Relaxed structures from a DFT study of these cases:
- the reaction Hf(NMe2)4 → HfC8H24N4* (in which the surface's N-Si bond parts; Hf(NMe2)4 = tetrakis(dimethylamido)hafnium) on amorphous Si3N4 with 4.3 NH2 and 4.3 NH per nm²
- the reaction N-H* + Hf(NMe2)4 → N-Hf(NMe2)3* + HNMe2 (Hf(NMe2)4 = tetrakis(dimethylamido)hafnium) on amorphous Si3N4 with 4.3 NH2 and 4.3 NH per nm²
- tetrakis(dimethylamido)hafnium adsorbed on amorphous Si3N4 with 4.3 NH2 and 4.3 NH per nm²

They can include metastable forms and reference structures, such as a clean host or a free molecule. Learned potentials proposed many of the starting structures, and made any amorphous part.

A slab (H28N46Si31), relaxed in r2SCAN+rVV10 with the first 39 atoms held:
105
Lattice="10.7284 0 0 0.5929 10.8538 0 0 0 32.5" pbc="T T F"
H 2.188 4.547 6
H 5.754 2.33 6.18
H 10.494 4.26 6.169
H 3.997 7.335 6.398
H 6.981 8.052 6.418
H 3.483 2.948 6.589
H 6.258 10.457 6.727
H 5.228 4.858 6.786
Si 1.007 4.578 6.898
H 1.956 8.568 7.009
H 10.335 1.802 7.178
N 3.734 6.919 7.282
Si 5.192 1.868 7.478
N 3.711 2.662 7.536
N 8.811 6.255 7.483
H 2.967 10.382 7.474
N 5.474 0.144 7.553
H 8.732 0.884 7.606
H 11.187 8.916 7.608
N 0.959 6.191 7.706
Si 7.428 7.49 7.714
N 8.138 0.096 7.828
Si 4.791 5.75 7.882
Si 2.231 7.385 7.867
N 10.335 8.554 8.019
N 1.193 3.546 8.276
Si 10.277 6.88 8.401
N 3.258 10.443 8.433
Si 10.619 2.415 8.501
N 6.178 6.616 8.522
Si 6.696 0.455 8.708
N 6.376 2.136 8.84
Si 2.89 3.427 8.774
Si 9.291 9.658 8.783
Si 8.696 4.95 8.914
N 7.897 8.588 8.904
N 9.094 3.269 8.985
N 3.942 4.813 9.137
N 2.371 7.853 9.543
Si 2.26 0.795 9.617
N 0.538 1.134 9.558
Si 3.487 9.26 9.627
Si 7.498 3.028 9.837
N 9.798 5.966 9.785
N 7.273 4.739 9.89
N 3.066 2.266 10.008
N 4.98 8.624 9.998
Si 6.639 8.916 10.04
Si 6.424 6.198 10.215
N 7.101 10.53 10.345
N 9.644 10.518 10.317
Si 3.917 5.096 10.823
N 3.43 10.558 10.805
Si 10.525 0.267 10.897
Si 1.963 7.064 11.101
N 7.039 7.587 11.095
N 5.012 6.282 11.247
N 2.291 5.341 11.268
Si 10.035 5.744 11.443
N 7.791 2.458 11.457
Si 8.423 10.338 11.511
Si 3.646 2.452 11.635
N 4.627 3.794 11.603
Si 4.7 7.942 11.613
N 0.966 9.68 11.61
N 10.527 4.113 11.803
N 11.11 7.051 11.763
N 3.034 7.988 12.145
N 4.742 1.272 12.245
N 10.485 1.356 12.266
Si 9.44 2.776 12.276
Si 4.383 10.705 12.258
Si 1.444 4.259 12.396
Si 10.636 8.576 12.423
N 8.957 8.863 12.377
Si 6.454 1.778 12.538
H 5.102 4.013 12.473
N 8.722 6.017 12.505
Si 7.92 7.505 12.54
N 2.225 2.706 12.618
N 5.269 9.276 12.58
Si 2.147 9.366 12.837
N 7.386 0.391 12.901
Si 1.266 1.39 13.242
H 8.603 5.331 13.242
N 2.952 10.827 13.31
H 5.751 9.111 13.457
H 7.84 10.667 13.717
N 6.21 2.894 13.815
N 9.043 3.225 13.909
N 0.86 8.815 13.875
N 1.387 4.954 13.979
H 1.333 5.963 14.014
N 7.035 7.625 14.034
H 6.989 3.426 14.178
H 6.417 6.851 14.251
H 9.889 3.553 14.372
H 8.692 2.452 14.463
H 5.467 2.731 14.475
H 2.076 4.618 14.634
H 0.954 8.156 14.633
N 0.751 1.74 14.849
H 7.624 7.794 14.84
H 10.722 1.144 15.159
H 1.496 1.671 15.53

A slab (C6H45HfN49Si31), relaxed in r2SCAN+rVV10 with the first 39 atoms held:
132
Lattice="10.7284 0 0 0.5929 10.8538 0 0 0 32.5" pbc="T T F"
H 2.188 4.547 6
H 5.754 2.33 6.18
H 10.494 4.26 6.169
H 3.997 7.335 6.398
H 6.981 8.052 6.418
H 3.483 2.948 6.589
H 6.258 10.457 6.727
H 5.228 4.858 6.786
Si 1.007 4.578 6.898
H 1.956 8.568 7.009
H 10.335 1.802 7.178
N 3.734 6.919 7.282
Si 5.192 1.868 7.478
N 3.711 2.662 7.536
N 8.811 6.255 7.483
H 2.967 10.382 7.474
N 5.474 0.144 7.553
H 8.732 0.884 7.606
H 11.187 8.916 7.608
N 0.959 6.191 7.706
Si 7.428 7.49 7.714
N 8.138 0.096 7.828
Si 4.791 5.75 7.882
Si 2.231 7.385 7.867
N 10.335 8.554 8.019
N 1.193 3.546 8.276
Si 10.277 6.88 8.401
N 3.258 10.443 8.433
Si 10.619 2.415 8.501
N 6.178 6.616 8.522
Si 6.696 0.455 8.708
N 6.376 2.136 8.84
Si 2.89 3.427 8.774
Si 9.291 9.658 8.783
Si 8.696 4.95 8.914
N 7.897 8.588 8.904
N 9.094 3.269 8.985
N 3.942 4.813 9.137
N 2.371 7.853 9.543
N 0.545 1.13 9.545
Si 2.263 0.794 9.616
Si 3.492 9.262 9.631
Si 7.501 3.024 9.848
N 9.792 5.976 9.783
N 7.277 4.741 9.897
N 3.074 2.263 10.002
N 4.985 8.628 10.003
Si 6.644 8.919 10.043
Si 6.431 6.201 10.218
N 7.104 10.532 10.347
N 9.649 10.518 10.307
Si 3.941 5.089 10.824
N 3.434 10.563 10.815
Si 10.529 0.266 10.881
Si 1.974 7.076 11.105
N 7.027 7.596 11.12
N 5.016 6.286 11.244
N 2.33 5.351 11.332
Si 10.033 5.738 11.435
N 7.788 2.436 11.453
Si 8.432 10.338 11.507
Si 3.687 2.447 11.611
N 4.671 3.782 11.572
Si 4.721 7.948 11.622
N 0.973 9.676 11.595
N 10.526 4.095 11.743
N 0.392 7.041 11.755
N 3.044 7.999 12.143
N 10.507 1.356 12.237
N 4.75 1.273 12.267
Si 1.417 4.232 12.323
N 8.979 8.857 12.349
Si 4.383 10.713 12.277
Si 9.426 2.779 12.354
H 5.172 3.991 12.431
Si 10.648 8.569 12.406
N 8.734 6.009 12.517
Si 6.483 1.776 12.554
N 2.256 2.72 12.588
Si 7.944 7.506 12.551
N 5.241 9.278 12.618
Si 2.144 9.372 12.83
N 7.381 0.365 12.898
Si 1.272 1.401 13.181
H 8.645 5.304 13.251
N 2.923 10.848 13.323
H 5.85 9.149 13.419
H 3.587 5.636 13.695
N 6.275 2.907 13.808
H 7.935 10.691 13.756
N 0.864 8.809 13.866
N 9.222 3.228 13.962
N 1.25 4.821 14.016
H 7.061 3.474 14.1
H 5.282 5.425 14.093
H 1.506 5.799 14.117
N 7.118 7.715 14.063
H 10.978 4.752 14.245
H 5.476 2.934 14.424
H 6.527 6.967 14.402
H 8.636 2.597 14.503
C 4.286 5.614 14.528
H 10.573 2.515 14.569
H 0.966 8.138 14.614
N 0.799 1.984 14.777
H 7.73 8.01 14.812
H 4.306 6.628 14.964
H 4.051 1.323 15.082
H 0.604 1.206 15.402
N 3.95 4.613 15.51
Hf 2.238 3.469 15.745
H 5.972 4.442 16.147
H 3.711 0.037 16.229
C 4.012 1.093 16.154
H 5.037 1.182 16.551
C 4.963 4.62 16.555
N 3.095 1.976 16.846
H 5 5.597 17.064
H 10.542 2.866 17.234
N 1.221 4.433 17.18
H 4.759 3.855 17.305
H 2.425 6.133 17.371
H 9.85 4.473 17.467
H 0.689 6.435 17.597
C 10.724 3.845 17.687
C 1.503 5.717 17.781
C 3.019 1.661 18.252
H 2.667 0.632 18.424
H 4.004 1.743 18.74
H 2.337 2.345 18.759
H 10.769 3.7 18.777
H 1.619 5.636 18.871

A slab (C6H45HfN49Si31), relaxed in r2SCAN+rVV10 with the first 39 atoms held:
132
Lattice="10.7284 0 0 0.5929 10.8538 0 0 0 32.5" pbc="T T F"
H 2.188 4.547 6
H 5.754 2.33 6.18
H 10.494 4.26 6.169
H 3.997 7.335 6.398
H 6.981 8.052 6.418
H 3.483 2.948 6.589
H 6.258 10.457 6.727
H 5.228 4.858 6.786
Si 1.007 4.578 6.898
H 1.956 8.568 7.009
H 10.335 1.802 7.178
N 3.734 6.919 7.282
Si 5.192 1.868 7.478
N 3.711 2.662 7.536
N 8.811 6.255 7.483
H 2.967 10.382 7.474
N 5.474 0.144 7.553
H 8.732 0.884 7.606
H 11.187 8.916 7.608
N 0.959 6.191 7.706
Si 7.428 7.49 7.714
N 8.138 0.096 7.828
Si 4.791 5.75 7.882
Si 2.231 7.385 7.867
N 10.335 8.554 8.019
N 1.193 3.546 8.276
Si 10.277 6.88 8.401
N 3.258 10.443 8.433
Si 10.619 2.415 8.501
N 6.178 6.616 8.522
Si 6.696 0.455 8.708
N 6.376 2.136 8.84
Si 2.89 3.427 8.774
Si 9.291 9.658 8.783
Si 8.696 4.95 8.914
N 7.897 8.588 8.904
N 9.094 3.269 8.985
N 3.942 4.813 9.137
N 2.371 7.853 9.543
Si 2.261 0.793 9.616
N 0.543 1.139 9.558
Si 3.488 9.263 9.63
Si 7.495 3.029 9.843
N 9.801 5.96 9.786
N 7.277 4.743 9.897
N 3.082 2.258 9.99
N 4.981 8.625 10.003
Si 6.64 8.919 10.044
Si 6.428 6.204 10.219
N 7.105 10.532 10.343
N 9.651 10.525 10.312
Si 3.935 5.095 10.82
N 3.425 10.558 10.81
Si 10.533 0.269 10.901
Si 1.964 7.08 11.102
N 7.037 7.593 11.109
N 2.316 5.352 11.302
N 5.014 6.288 11.251
Si 10.023 5.749 11.447
N 7.783 2.455 11.462
Si 8.43 10.34 11.506
Si 3.673 2.451 11.605
N 4.669 3.785 11.569
Si 4.701 7.95 11.623
N 0.968 9.675 11.605
N 11.107 7.05 11.749
N 10.504 4.107 11.821
N 4.736 1.266 12.239
N 3.031 7.993 12.152
N 10.502 1.359 12.266
Si 9.42 2.746 12.284
Si 1.431 4.245 12.335
Si 4.365 10.71 12.275
H 5.124 4.013 12.446
Si 10.64 8.574 12.418
N 8.968 8.864 12.361
N 8.728 6.03 12.531
Si 6.442 1.764 12.556
N 2.245 2.733 12.556
Si 7.924 7.522 12.556
N 5.249 9.281 12.599
Si 2.136 9.378 12.847
N 7.381 0.379 12.894
H 8.565 5.312 13.23
Si 1.286 1.443 13.264
N 2.927 10.844 13.32
H 5.785 9.134 13.448
H 7.894 10.683 13.737
H 3.757 5.465 13.767
N 6.195 2.819 13.868
N 9.009 3.166 13.922
N 0.855 8.807 13.874
N 1.353 4.964 13.975
H 1.845 5.854 14.005
N 7.079 7.702 14.058
H 6.883 3.485 14.175
H 0.39 5.188 14.217
H 8.46 2.447 14.383
H 5.313 2.879 14.362
H 9.885 3.188 14.449
H 5.389 5.277 14.367
H 6.462 6.961 14.364
H 0.945 8.153 14.637
C 4.343 5.439 14.684
N 0.953 2.035 14.816
H 7.676 7.967 14.832
H 4.302 6.449 15.135
H 0.462 1.381 15.42
N 3.917 4.407 15.6
Hf 2.016 3.531 15.867
H 3.022 0.718 16.1
H 5.899 4.134 16.319
H 10.757 6.68 16.446
H 1.803 6.524 16.474
C 4.883 4.346 16.691
N 0.772 4.751 16.919
C 0.878 6.189 16.956
H 9.392 4.643 17.13
C 3.033 0.954 17.167
H 4.943 5.303 17.235
N 2.477 2.27 17.419
H 4.617 3.568 17.404
H 4.073 0.876 17.523
H 10.284 3.178 17.582
C 10.317 4.27 17.599
H 2.458 0.169 17.685
H 0.892 6.575 17.987
H 10.298 4.585 18.653
C 2.453 2.556 18.835
H 2.028 3.545 19.018
H 3.464 2.537 19.275
H 1.856 1.815 19.389

A slab (H28N46Si31), relaxed in r2SCAN+rVV10 with the first 39 atoms held:
105
Lattice="10.7284 0 0 0.5929 10.8538 0 0 0 32.5" pbc="T T F"
H 2.188 4.547 6
H 5.754 2.33 6.18
H 10.494 4.26 6.169
H 3.997 7.335 6.398
H 6.981 8.052 6.418
H 3.483 2.948 6.589
H 6.258 10.457 6.727
H 5.228 4.858 6.786
Si 1.007 4.578 6.898
H 1.956 8.568 7.009
H 10.335 1.802 7.178
N 3.734 6.919 7.282
Si 5.192 1.868 7.478
N 3.711 2.662 7.536
N 8.811 6.255 7.483
H 2.967 10.382 7.474
N 5.474 0.144 7.553
H 8.732 0.884 7.606
H 11.187 8.916 7.608
N 0.959 6.191 7.706
Si 7.428 7.49 7.714
N 8.138 0.096 7.828
Si 4.791 5.75 7.882
Si 2.231 7.385 7.867
N 10.335 8.554 8.019
N 1.193 3.546 8.276
Si 10.277 6.88 8.401
N 3.258 10.443 8.433
Si 10.619 2.415 8.501
N 6.178 6.616 8.522
Si 6.696 0.455 8.708
N 6.376 2.136 8.84
Si 2.89 3.427 8.774
Si 9.291 9.658 8.783
Si 8.696 4.95 8.914
N 7.897 8.588 8.904
N 9.094 3.269 8.985
N 3.942 4.813 9.137
N 2.371 7.853 9.543
Si 2.202 0.773 9.622
N 0.482 1.077 9.578
Si 3.512 9.249 9.63
Si 7.539 2.992 9.784
N 9.81 5.955 9.779
N 7.286 4.71 9.925
N 3.045 2.238 10.012
N 5.032 8.657 10.049
Si 6.718 8.966 10.11
Si 6.47 6.215 10.224
N 7.022 10.659 10.283
N 9.587 10.413 10.412
Si 3.96 5.057 10.839
N 3.304 10.516 10.828
Si 10.52 0.113 10.967
Si 1.954 7.041 11.123
N 8.093 2.132 11.191
N 7.111 7.621 11.155
Si 7.722 0.371 11.29
N 2.336 5.312 11.31
N 5.06 6.254 11.258
Si 10.009 5.657 11.428
N 4.644 3.709 11.61
Si 4.733 7.918 11.645
Si 3.599 2.405 11.651
N 10.549 4.033 11.746
N 11.09 6.936 11.832
N 0.854 9.526 11.783
Si 9.526 2.651 12.173
N 3.052 7.96 12.152
N 10.548 1.25 12.298
Si 4.184 10.58 12.32
N 4.517 1.146 12.393
H 5.205 3.929 12.42
Si 1.434 4.213 12.386
N 8.626 5.797 12.417
N 2.199 2.668 12.622
Si 7.842 7.272 12.69
Si 10.619 8.374 12.674
N 5.176 9.223 12.722
H 6.149 9.502 12.828
N 7.241 0.216 12.916
Si 2.095 9.236 12.951
Si 6.027 1.274 13.133
H 8.495 5.071 13.113
N 8.989 8.471 13.074
Si 1.276 1.344 13.324
H 8.652 9.402 13.344
N 2.836 10.72 13.396
N 8.93 3.049 13.766
H 5.932 6.536 13.878
N 1.276 4.811 14.011
N 6.793 7.041 14.029
N 0.955 8.59 14.039
H 0.967 5.772 14.09
H 8.77 2.195 14.294
N 6.023 2.511 14.25
H 9.622 3.59 14.277
H 6.877 2.995 14.501
H 5.17 2.932 14.581
H 2.097 4.683 14.589
H 6.61 7.827 14.635
H 1.097 7.966 14.815
N 0.976 1.754 14.949
H 0.706 2.695 15.19
H 0.59 1.064 15.575

A slab (C8H52HfN50Si31), relaxed in r2SCAN+rVV10 with the first 39 atoms held:
142
Lattice="10.7284 0 0 0.5929 10.8538 0 0 0 32.5" pbc="T T F"
H 2.188 4.547 6
H 5.754 2.33 6.18
H 10.494 4.26 6.169
H 3.997 7.335 6.398
H 6.981 8.052 6.418
H 3.483 2.948 6.589
H 6.258 10.457 6.727
H 5.228 4.858 6.786
Si 1.007 4.578 6.898
H 1.956 8.568 7.009
H 10.335 1.802 7.178
N 3.734 6.919 7.282
Si 5.192 1.868 7.478
N 3.711 2.662 7.536
N 8.811 6.255 7.483
H 2.967 10.382 7.474
N 5.474 0.144 7.553
H 8.732 0.884 7.606
H 11.187 8.916 7.608
N 0.959 6.191 7.706
Si 7.428 7.49 7.714
N 8.138 0.096 7.828
Si 4.791 5.75 7.882
Si 2.231 7.385 7.867
N 10.335 8.554 8.019
N 1.193 3.546 8.275
Si 10.277 6.88 8.401
N 3.258 10.443 8.433
Si 10.619 2.415 8.501
N 6.178 6.616 8.522
Si 6.696 0.455 8.708
N 6.376 2.136 8.839
Si 2.89 3.427 8.774
Si 9.291 9.658 8.783
Si 8.696 4.95 8.914
N 7.897 8.588 8.904
N 9.094 3.269 8.985
N 3.942 4.813 9.137
N 2.371 7.853 9.543
Si 2.199 0.772 9.621
N 0.476 1.079 9.577
Si 3.51 9.25 9.624
Si 7.558 2.981 9.77
N 9.797 5.963 9.78
N 7.285 4.706 9.943
N 3.051 2.226 10.012
N 5.03 8.659 10.02
Si 6.709 8.983 10.098
Si 6.459 6.219 10.215
N 6.998 10.672 10.281
N 9.554 10.431 10.417
N 3.314 10.516 10.821
Si 3.95 5.044 10.85
Si 10.492 0.115 10.955
Si 1.971 7.027 11.115
N 8.095 2.143 11.182
N 5.044 6.251 11.211
N 7.063 7.638 11.167
Si 7.673 0.4 11.323
N 2.335 5.292 11.324
Si 10.017 5.663 11.429
H 5.569 3.564 11.494
Si 4.747 7.907 11.611
Si 3.607 2.369 11.674
N 4.594 3.729 11.717
N 10.539 4.026 11.701
N 0.867 9.528 11.741
N 0.383 6.93 11.815
Si 9.525 2.647 12.145
N 3.066 7.95 12.137
N 10.532 1.243 12.296
Si 4.186 10.582 12.309
Si 1.413 4.19 12.371
N 4.512 1.135 12.469
N 8.682 5.855 12.475
N 2.182 2.654 12.604
Si 10.637 8.382 12.628
Si 7.858 7.325 12.667
N 5.186 9.215 12.692
H 6.159 9.529 12.74
N 7.208 0.215 12.926
Si 2.1 9.227 12.911
H 8.374 5.046 12.998
N 9.017 8.522 12.985
H 8.656 9.467 13.208
Si 1.267 1.329 13.302
N 2.819 10.706 13.373
Si 5.93 1.107 13.487
H 5.465 3.401 13.478
N 8.958 3.102 13.734
H 7.057 3.18 13.869
N 6.107 2.802 14.006
N 1.205 4.739 14.008
N 6.774 7.136 13.979
N 0.964 8.581 14.008
H 0.922 5.705 14.121
H 5.978 7.75 14.076
H 9.649 3.682 14.205
H 8.782 2.29 14.317
H 5.331 5.199 14.512
H 2.009 4.554 14.596
H 3.641 5.66 14.644
H 1.138 7.892 14.722
N 0.98 1.716 14.949
H 7.212 6.993 14.877
H 5.197 9.528 15.114
N 5.595 0.554 15.216
H 0.68 2.656 15.167
C 4.534 5.389 15.227
H 3.533 0.062 15.295
H 7.629 9.845 15.403
H 0.496 1.029 15.51
H 7.705 0.606 15.552
C 5.087 10.503 15.594
H 4.821 6.294 15.79
C 7.43 10.846 15.798
N 4.31 4.277 16.133
H 8.633 4.827 16.093
Hf 5.568 2.664 16.281
H 6.927 5.272 16.278
C 7.746 4.714 16.736
H 2.321 4.831 16.651
H 5.106 10.371 16.676
H 9.377 2.603 16.873
N 7.386 3.316 16.899
H 7.314 10.782 16.887
H 2.81 1.569 17.053
C 3.304 4.65 17.113
C 8.474 2.58 17.505
H 3.587 5.584 17.623
H 8.211 1.534 17.67
H 7.975 5.184 17.703
N 4.713 1.807 17.939
H 3.184 3.88 17.869
C 3.328 1.383 17.999
H 3.229 0.311 18.23
H 8.753 3.009 18.478
H 2.785 1.926 18.788
C 5.378 1.55 19.2
H 6.406 1.914 19.183
H 5.399 0.475 19.442
H 4.863 2.053 20.032
